Relaxed structures from a DFT study of SiH3 adsorbed on Si-terminated C54-TiSi2(111) precovered with 8.8 Br per nm²

They can include metastable forms and reference structures, such as a clean host or a free molecule. Learned potentials proposed many of the starting structures, and made any amorphous part.

A slab (Br12H3Si49Ti24), relaxed in rev-vdW-DF2 with the first 30 atoms held:
88
Lattice="11.8869 0 0 -3.2621 11.4608 0 0 0 22.5" pbc="T T F"
Si 0.07 2.651 6
Si 6.014 2.651 6
Si 2.945 6.471 6
Si 8.889 6.471 6
Si -0.123 10.292 6
Si 5.82 10.292 6
Si 3.042 1.896 6.934
Si 8.986 1.896 6.934
Si -0.026 5.716 6.934
Si 5.917 5.716 6.934
Si 2.849 9.536 6.934
Si 8.792 9.536 6.934
Ti 5.072 0.384 7.256
Ti 11.016 0.384 7.256
Ti 2.004 4.204 7.256
Ti 7.947 4.204 7.256
Ti -1.065 8.024 7.256
Ti 4.879 8.024 7.256
Ti -0.968 3.448 8.19
Ti 4.975 3.448 8.19
Ti 1.907 7.269 8.19
Ti 7.85 7.269 8.19
Ti -1.162 11.089 8.19
Ti 4.782 11.089 8.19
Si 1.062 1.936 8.512
Si 7.005 1.936 8.512
Si 3.937 5.757 8.512
Si 9.88 5.757 8.512
Si 0.868 9.577 8.512
Si 6.812 9.577 8.512
Si 3.989 1.185 9.426
Si 9.956 1.185 9.405
Si 0.864 5.027 9.441
Si -2.152 8.873 9.421
Si 3.76 8.871 9.431
Si 6.832 5.053 9.454
Si 2.801 3.504 9.601
Si 8.811 3.452 9.668
Si -0.169 7.335 9.664
Si 5.774 7.339 9.723
Si 2.722 11.118 9.666
Si 8.653 11.107 9.72
Si 8.861 6.537 10.527
Si -0.202 10.315 10.53
Si 2.951 6.564 10.634
Si -0.015 2.581 10.675
Si 6.081 2.739 10.679
Si 5.788 10.275 10.663
Ti 7.949 1.09 10.905
Ti -1.102 4.918 11.129
Ti 7.846 8.805 11.1
Ti 2.036 1.104 11.205
Ti 1.845 8.856 11.226
Ti 4.922 5.066 11.269
Si 3.945 2.759 11.636
Ti 5.003 0.473 11.852
Ti 1.792 4.132 11.912
Ti 7.867 4.227 11.919
Si 0.876 6.52 11.868
Ti -1.096 8.049 11.926
Ti 10.863 0.305 11.979
Si 9.748 2.559 11.995
Ti 4.793 8.067 12.014
Si 3.742 10.449 12.052
Si 6.881 6.575 12.17
Si -2.159 10.316 12.266
Si 9.176 6.208 12.913
Si 0.195 10.212 13.003
Si 5.629 10.864 13.29
Si 3.39 5.479 13.369
Si 5.811 4.224 13.571
Br -0.176 4.357 13.63
Br 2.791 8.031 13.743
Br 2.078 2.073 13.821
H -0.605 8.046 13.826
Si -0.303 1.732 14.072
Br 5.386 1.795 14.124
Br 8.623 3.073 14.162
Br 6.285 7.901 14.246
Br 8.714 10.703 14.589
Si -1.66 7.264 14.683
Br 0.395 10.278 15.335
H 9.403 8.232 15.447
Br 5.034 11.059 15.501
Br 2.912 5.181 15.601
H -0.776 6.461 15.57
Br 6.29 4.775 15.725
Br -0.605 2.158 16.278

A slab (Br12H3Si49Ti24), relaxed in rev-vdW-DF2 with the first 30 atoms held:
88
Lattice="11.8869 0 0 -3.2621 11.4608 0 0 0 22.5" pbc="T T F"
Si 0.07 2.651 6
Si 6.014 2.651 6
Si 2.945 6.471 6
Si 8.889 6.471 6
Si -0.123 10.292 6
Si 5.82 10.292 6
Si 3.042 1.896 6.934
Si 8.986 1.896 6.934
Si -0.026 5.716 6.934
Si 5.917 5.716 6.934
Si 2.849 9.536 6.934
Si 8.792 9.536 6.934
Ti 5.072 0.384 7.256
Ti 11.016 0.384 7.256
Ti 2.004 4.204 7.256
Ti 7.947 4.204 7.256
Ti -1.065 8.024 7.256
Ti 4.879 8.024 7.256
Ti -0.968 3.448 8.19
Ti 4.975 3.448 8.19
Ti 1.907 7.269 8.19
Ti 7.85 7.269 8.19
Ti -1.162 11.089 8.19
Ti 4.782 11.089 8.19
Si 1.062 1.936 8.512
Si 7.005 1.936 8.512
Si 3.937 5.757 8.512
Si 9.88 5.757 8.512
Si 0.868 9.577 8.512
Si 6.812 9.577 8.512
Si 3.964 1.248 9.426
Si 9.896 1.23 9.425
Si 6.877 5.024 9.419
Si 0.925 5.029 9.462
Si -2.171 8.822 9.481
Si 3.788 8.893 9.458
Si 2.905 3.495 9.704
Si 8.827 3.481 9.723
Si -0.166 7.261 9.7
Si 5.753 7.272 9.671
Si 8.613 11.133 9.661
Si 2.69 11.155 9.706
Si -0.043 2.643 10.447
Si 5.787 10.389 10.542
Si 5.944 2.69 10.578
Si 2.831 6.532 10.581
Si -0.115 10.389 10.577
Si 8.764 6.44 10.688
Ti 4.86 4.99 11.008
Ti 8.02 1.25 11.137
Ti -1.102 4.85 11.129
Ti 2.034 1.209 11.155
Ti 7.73 8.767 11.242
Ti 1.865 8.871 11.22
Ti -1.212 8.002 11.89
Ti 4.708 8.056 11.869
Si -2.195 10.36 11.861
Ti 4.983 0.376 12.006
Ti 10.922 0.354 12.039
Si 3.994 2.798 12.047
Ti 7.733 4.173 11.962
Ti 1.952 4.274 11.978
Si 6.668 6.486 12.106
Si 0.857 6.562 12.106
Si 3.893 10.479 12.135
Si 0.19 2.58 12.761
Si 9.682 2.652 12.767
Si 6.103 9.973 13.082
Si 6.072 2.648 13.22
Si 3.627 5.748 13.234
Si 0.205 9.571 13.264
Si -0.982 5.833 13.373
Br 2.941 0.489 13.662
Br 2.858 8.075 13.653
Br 8.861 8.211 13.654
Br 7.429 5.472 14.183
Br 3.067 11.26 14.301
Br 11.692 0.024 14.507
Br 1.475 3.438 14.585
Si 9.443 2.488 15.171
Br 5.904 9.18 15.255
H 8.802 1.16 15.392
Br 5.657 2.711 15.511
Br 4.048 5.693 15.469
Br 0.316 9.213 15.526
Br -0.982 5.768 15.6
H 10.775 2.535 15.836
H 8.587 3.555 15.752

A slab (Br12H3Si49Ti24), relaxed in rev-vdW-DF2 with the first 30 atoms held:
88
Lattice="11.8869 0 0 -3.2621 11.4608 0 0 0 22.5" pbc="T T F"
Si 0.07 2.651 6
Si 6.014 2.651 6
Si 2.945 6.471 6
Si 8.889 6.471 6
Si -0.123 10.292 6
Si 5.82 10.292 6
Si 3.042 1.896 6.934
Si 8.986 1.896 6.934
Si -0.026 5.716 6.934
Si 5.917 5.716 6.934
Si 2.849 9.536 6.934
Si 8.792 9.536 6.934
Ti 5.072 0.384 7.256
Ti 11.016 0.384 7.256
Ti 2.004 4.204 7.256
Ti 7.947 4.204 7.256
Ti -1.065 8.024 7.256
Ti 4.879 8.024 7.256
Ti -0.968 3.448 8.19
Ti 4.975 3.448 8.19
Ti 1.907 7.269 8.19
Ti 7.85 7.269 8.19
Ti -1.162 11.089 8.19
Ti 4.782 11.089 8.19
Si 1.062 1.936 8.512
Si 7.005 1.936 8.512
Si 3.937 5.757 8.512
Si 9.88 5.757 8.512
Si 0.868 9.577 8.512
Si 6.812 9.577 8.512
Si 3.989 1.222 9.42
Si 6.871 5.039 9.41
Si 3.792 8.823 9.446
Si -2.139 8.874 9.427
Si 9.941 1.187 9.453
Si 0.9 5.007 9.457
Si 2.697 11.107 9.642
Si 2.892 3.508 9.694
Si 8.822 3.467 9.685
Si -0.176 7.282 9.686
Si 5.792 7.281 9.696
Si 8.672 11.13 9.755
Si 8.823 6.571 10.514
Si -0.271 10.361 10.542
Si 5.72 10.249 10.595
Si 0.01 2.63 10.659
Si 6.022 2.69 10.688
Si 2.915 6.52 10.709
Ti 7.971 1.074 11.018
Ti 1.717 8.833 11.017
Ti -1.096 4.978 11.108
Ti 4.94 5.011 11.077
Ti 7.809 8.882 11.137
Ti 2.067 1.18 11.187
Ti 4.98 0.405 11.853
Ti 7.806 4.233 11.927
Ti 4.728 7.963 11.927
Ti -1.089 8.081 11.94
Si 3.675 10.254 11.921
Ti 10.769 0.239 12.046
Si 9.866 2.672 12.015
Si 4.02 2.762 11.987
Ti 1.833 4.144 11.971
Si 0.888 6.567 11.985
Si 6.891 6.694 12.162
Si -2.146 10.39 12.252
Si 9.155 6.207 12.878
Si 0.269 10.101 13.007
Si 6.291 9.448 13.253
Br 8.549 0.337 13.595
Br -0.238 4.403 13.596
Si 5.78 5.199 13.598
Br 1.858 2.037 13.737
Si 3.329 5.262 13.703
H -0.794 8.134 13.912
Br 5.176 1.793 14.043
Br 8.459 3.431 14.237
Br 3.366 7.603 14.177
Si -0.187 0.799 14.443
Si -1.819 7.268 14.706
Br 1.041 9.902 15.206
H 9.124 8.169 15.402
Br 6.48 9.258 15.517
H -0.958 6.471 15.619
Br 6.41 5.666 15.71
Br -2.159 10.873 15.694
Br 2.986 4.563 15.871
Br 10.879 2.002 16.191

A slab (Br12Si48Ti24), relaxed in rev-vdW-DF2 with the first 30 atoms held:
84
Lattice="11.8869 0 0 -3.2621 11.4608 0 0 0 22.5" pbc="T T F"
Si 0.07 2.651 6
Si 6.014 2.651 6
Si 2.945 6.471 6
Si 8.889 6.471 6
Si -0.123 10.292 6
Si 5.82 10.292 6
Si 3.042 1.896 6.934
Si 8.986 1.896 6.934
Si -0.026 5.716 6.934
Si 5.917 5.716 6.934
Si 2.849 9.536 6.934
Si 8.792 9.536 6.934
Ti 5.072 0.384 7.256
Ti 11.016 0.384 7.256
Ti 2.004 4.204 7.256
Ti 7.947 4.204 7.256
Ti -1.065 8.024 7.256
Ti 4.879 8.024 7.256
Ti -0.968 3.448 8.19
Ti 4.975 3.448 8.19
Ti 1.907 7.269 8.19
Ti 7.85 7.269 8.19
Ti -1.162 11.089 8.19
Ti 4.782 11.089 8.19
Si 1.062 1.936 8.512
Si 7.005 1.936 8.512
Si 3.937 5.757 8.512
Si 9.88 5.757 8.512
Si 0.868 9.577 8.512
Si 6.812 9.577 8.512
Si 3.976 1.236 9.432
Si 9.89 1.236 9.409
Si 0.948 5.022 9.446
Si 6.9 5.02 9.417
Si -2.168 8.824 9.482
Si 3.782 8.876 9.458
Si 2.932 3.476 9.744
Si 8.858 3.468 9.694
Si -0.164 7.249 9.698
Si 5.759 7.266 9.661
Si 2.715 11.151 9.74
Si 8.597 11.165 9.658
Si -0.002 2.701 10.571
Si 5.923 2.707 10.573
Si 2.819 6.499 10.59
Si -0.076 10.388 10.594
Si 5.757 10.369 10.551
Si 8.746 6.475 10.661
Ti -1.103 4.936 10.984
Ti 4.879 5.002 10.974
Ti 7.978 1.24 11.119
Ti 2.074 1.219 11.209
Ti 1.885 8.837 11.242
Ti 7.716 8.783 11.249
Si -2.188 10.359 11.789
Ti 7.836 4.199 11.92
Ti -1.224 7.977 11.894
Ti 4.701 8.028 11.854
Ti 10.85 0.302 12.025
Ti 1.901 4.198 11.998
Ti 5.008 0.361 12.066
Si 0.86 6.53 12.139
Si 6.681 6.484 12.09
Si 4.086 2.848 12.185
Si 9.957 2.751 12.184
Si 3.914 10.466 12.216
Si 0.313 2.246 12.999
Si 6.088 9.882 13.126
Si 6.311 2.5 13.161
Si 3.664 5.615 13.185
Si -1.008 5.746 13.307
Si 0.229 9.479 13.279
Br 2.94 0.411 13.71
Br 2.94 7.945 13.718
Br 8.878 8.286 13.678
Br 7.524 5.464 14.116
Br 2.956 11.071 14.398
Br 11.527 0.368 14.631
Br 1.458 3.457 14.658
Br 4.232 5.355 15.37
Br 6.005 9.267 15.352
Br 6.579 2.609 15.478
Br -1.145 5.533 15.526
Br 0.258 9.04 15.527
